Relaxed crystal structures

Sr4HfTi3O12 (Cmmm), relaxed in HSE06:
{"group": "Cmmm", "cell": {"a": 7.903, "b": 15.779, "c": 3.971}, "sites": [["Sr", "8p", 0.241, 0.128, 0], ["Hf", "2c", 0.5, 0, 0.5], ["Ti", "2d", 0, 0, 0.5], ["Ti", "4j", 0, 0.2494, 0.5], ["O", "2a", 0, 0, 0], ["O", "2b", 0.5, 0, 0], ["O", "4f", 0.25, 0.25, 0.5], ["O", "4h", 0.241, 0, 0.5], ["O", "4i", 0, 0.2464, 0], ["O", "4j", 0, 0.1249, 0.5], ["O", "4j", 0, 0.3692, 0.5]]}

Ba4Zr3TiO12 (Im-3m), relaxed in HSE06:
{"group": "Im-3m", "cell": {"a": 8.277}, "sites": [["Ba", "8c", 0.25, 0.25, 0.25], ["Ti", "2a", 0, 0, 0], ["Zr", "6b", 0, 0.5, 0.5], ["O", "12e", 0.242, 0, 0], ["O", "12d", 0.25, 0, 0.5]]}

Ba2ThTiO6 (Fm-3m), relaxed in HSE06:
{"group": "Fm-3m", "cell": {"a": 8.502}, "sites": [["Ba", "8c", 0.25, 0.25, 0.25], ["Ti", "4a", 0, 0, 0], ["Th", "4b", 0.5, 0.5, 0.5], ["O", "24e", 0.232, 0, 0]]}

Ba2PbTiO6 (Fm-3m), relaxed in HSE06:
{"group": "Fm-3m", "cell": {"a": 8.232}, "sites": [["Ba", "8c", 0.25, 0.25, 0.25], ["Ti", "4a", 0, 0, 0], ["Pb", "4b", 0.5, 0.5, 0.5], ["O", "24e", 0.2387, 0, 0]]}

Ba2TiPoO6 (Fm-3m), relaxed in HSE06:
{"group": "Fm-3m", "cell": {"a": 8.365}, "sites": [["Ba", "8c", 0.25, 0.25, 0.25], ["Ti", "4a", 0, 0, 0], ["Po", "4b", 0.5, 0.5, 0.5], ["O", "24e", 0.2353, 0, 0]]}

Ba2TiPoO6 (R3m), relaxed in HSE06:
{"group": "R3m", "cell": {"a": 5.931, "c": 14.688}, "sites": [["Ba", "3a", 0, 0, 0.255], ["Ba", "3a", 0, 0, 0.7527], ["Ti", "3a", 0, 0, 0.0056], ["Po", "3a", 0, 0, 0.5046], ["O", "9b", 0.1549, 0.8451, 0.0707], ["O", "9b", 0.8396, 0.1604, 0.9148]]}

Ba4TiPo3O12 (R3), relaxed in HSE06:
{"group": "R3", "cell": {"a": 6.119, "c": 30.003}, "sites": [["Ba", "3a", 0, 0, 0.129], ["Ba", "3a", 0, 0, 0.3798], ["Ba", "3a", 0, 0, 0.6352], ["Ba", "3a", 0, 0, 0.8891], ["Ti", "3a", 0, 0, 0.0108], ["Po", "3a", 0, 0, 0.2614], ["Po", "3a", 0, 0, 0.5086], ["Po", "3a", 0, 0, 0.7553], ["O", "9b", 0.2936, 0.203, 0.0411], ["O", "9b", -0.0163, 0.4298, 0.126], ["O", "9b", 0.6513, 0.8834, 0.2136], ["O", "9b", 0.3394, 0.1228, 0.2978]]}

BaPoO3 (R3c), relaxed in HSE06:
{"group": "R3c", "cell": {"a": 6.408, "c": 14.911}, "sites": [["Ba", "6a", 0, 0, 0.264], ["Po", "6a", 0, 0, 0.0018], ["O", "18b", 0.4382, 0.0453, 0.2585]]}

Ba4Zr3TiO12 (Amm2), relaxed in HSE06:
{"group": "Amm2", "cell": {"a": 16.45, "b": 5.899, "c": 5.923}, "sites": [["Ba", "4c", 0.1185, 0, 0.51], ["Ba", "4c", 0.3724, 0, 0.4976], ["Ti", "2a", 0, 0, 0.035], ["Zr", "4c", 0.245, 0, -0.0013], ["Zr", "2b", 0.5, 0, -0.0032], ["O", "4c", 0.1166, 0, -0.0158], ["O", "4c", 0.3723, 0, -0.0051], ["O", "4d", 0, 0.2358, 0.2328], ["O", "8f", 0.2455, 0.2497, 0.2463], ["O", "4e", 0.5, 0.2499, 0.2463]]}

Ba4In2Ti2O11 (Amm2), relaxed in HSE06:
{"group": "Amm2", "cell": {"a": 7.975, "b": 8.418, "c": 8.624}, "sites": [["Ba", "4c", 0.2682, 0, 0.25], ["Ba", "4c", 0.2632, 0, 0.7328], ["Ti", "4d", 0, 0.2212, 0.017], ["In", "4e", 0.5, 0.2515, -0.0126], ["O", "2a", 0, 0, -0.0018], ["O", "4d", 0, 0.256, 0.2194], ["O", "8f", 0.2145, 0.2878, -0.0234], ["O", "2b", 0.5, 0, -0.0148], ["O", "2b", 0.5, 0, 0.4909], ["O", "4e", 0.5, 0.2485, 0.2366]]}

Ba4Lu2Ti2O11 (Fmm2), relaxed in HSE06:
{"group": "Fmm2", "cell": {"a": 15.572, "b": 8.53, "c": 8.94}, "sites": [["Ba", "8d", 0.1322, 0, 0.25], ["Ba", "8d", 0.1284, 0, 0.7358], ["Ti", "8c", 0, 0.2219, 0.0188], ["Lu", "8b", 0.25, 0.25, -0.0118], ["O", "4a", 0, 0, -0.0118], ["O", "8c", 0, 0.2454, 0.2149], ["O", "16e", 0.1054, 0.3043, -0.0208], ["O", "8b", 0.25, 0.25, 0.2363], ["O", "8d", 0.2263, 0, -0.0153]]}

Ba4In2Ti2O11 (Fmm2), relaxed in HSE06:
{"group": "Fmm2", "cell": {"a": 15.776, "b": 8.366, "c": 8.715}, "sites": [["Ba", "8d", 0.1337, 0, 0.25], ["Ba", "8d", 0.1296, 0, 0.7379], ["Ti", "8c", 0, 0.2236, 0.0195], ["In", "8b", 0.25, 0.25, -0.0101], ["O", "4a", 0, 0, -0.0067], ["O", "8c", 0, 0.2507, 0.2208], ["O", "16e", 0.1068, 0.2987, -0.0187], ["O", "8b", 0.25, 0.25, 0.2388], ["O", "8d", 0.2312, 0, -0.012]]}

Ba4Lu2Ti2O11 (R-3m), relaxed in HSE06:
{"group": "R-3m", "cell": {"a": 6.009, "c": 29.729}, "sites": [["Ba", "3a", 0, 0, 0], ["Ba", "3b", 0, 0, 0.5], ["Ba", "6c", 0, 0, 0.242], ["Lu", "6c", 0, 0, 0.1244], ["Ti", "6c", 0, 0, 0.3858], ["O", "6c", 0, 0, 0.3271], ["O", "18h", 0.1715, 0.8285, 0.0767], ["O", "9d", 0.5, 0, 0.5]]}

Ba4Lu2Ti2O11 (R32), relaxed in HSE06:
{"group": "R32", "cell": {"a": 6.004, "c": 29.731}, "sites": [["Ba", "3a", 0, 0, 0], ["Ba", "3b", 0, 0, 0.5], ["Ba", "6c", 0, 0, 0.2426], ["Lu", "6c", 0, 0, 0.1249], ["Ti", "6c", 0, 0, 0.3862], ["O", "6c", 0, 0, 0.3276], ["O", "18f", 0.1502, 0.3423, 0.0768], ["O", "9e", 0.5504, 0, 0.5]]}

Ba2TiPoO6 (R3), relaxed in HSE06:
{"group": "R3", "cell": {"a": 5.928, "c": 29.771}, "sites": [["Ba", "3a", 0, 0, 0.122], ["Ba", "3a", 0, 0, 0.3775], ["Ba", "3a", 0, 0, 0.6357], ["Ba", "3a", 0, 0, 0.8847], ["Ti", "3a", 0, 0, 0.0086], ["Ti", "3a", 0, 0, 0.7531], ["Po", "3a", 0, 0, 0.2576], ["Po", "3a", 0, 0, 0.5011], ["O", "9b", 0.3192, 0.1746, 0.0394], ["O", "9b", 0.9744, 0.4603, 0.1163], ["O", "9b", 0.6616, 0.8691, 0.2068], ["O", "9b", 0.3484, 0.1556, 0.2954]]}

Ba2TiPoO6 (Pmmn), relaxed in HSE06:
{"group": "Pmmn", "origin": 2, "cell": {"a": 5.967, "b": 8.305, "c": 6.024}, "sites": [["Ba", "4e", 0.25, 0.5015, 0.2442], ["Ti", "2a", 0.25, 0.25, 0.7389], ["Po", "2b", 0.25, 0.75, 0.7606], ["O", "4e", 0.25, 0.0155, 0.7741], ["O", "4f", 0.0051, 0.25, 0.0057], ["O", "4f", 0.0203, 0.25, 0.5361]]}
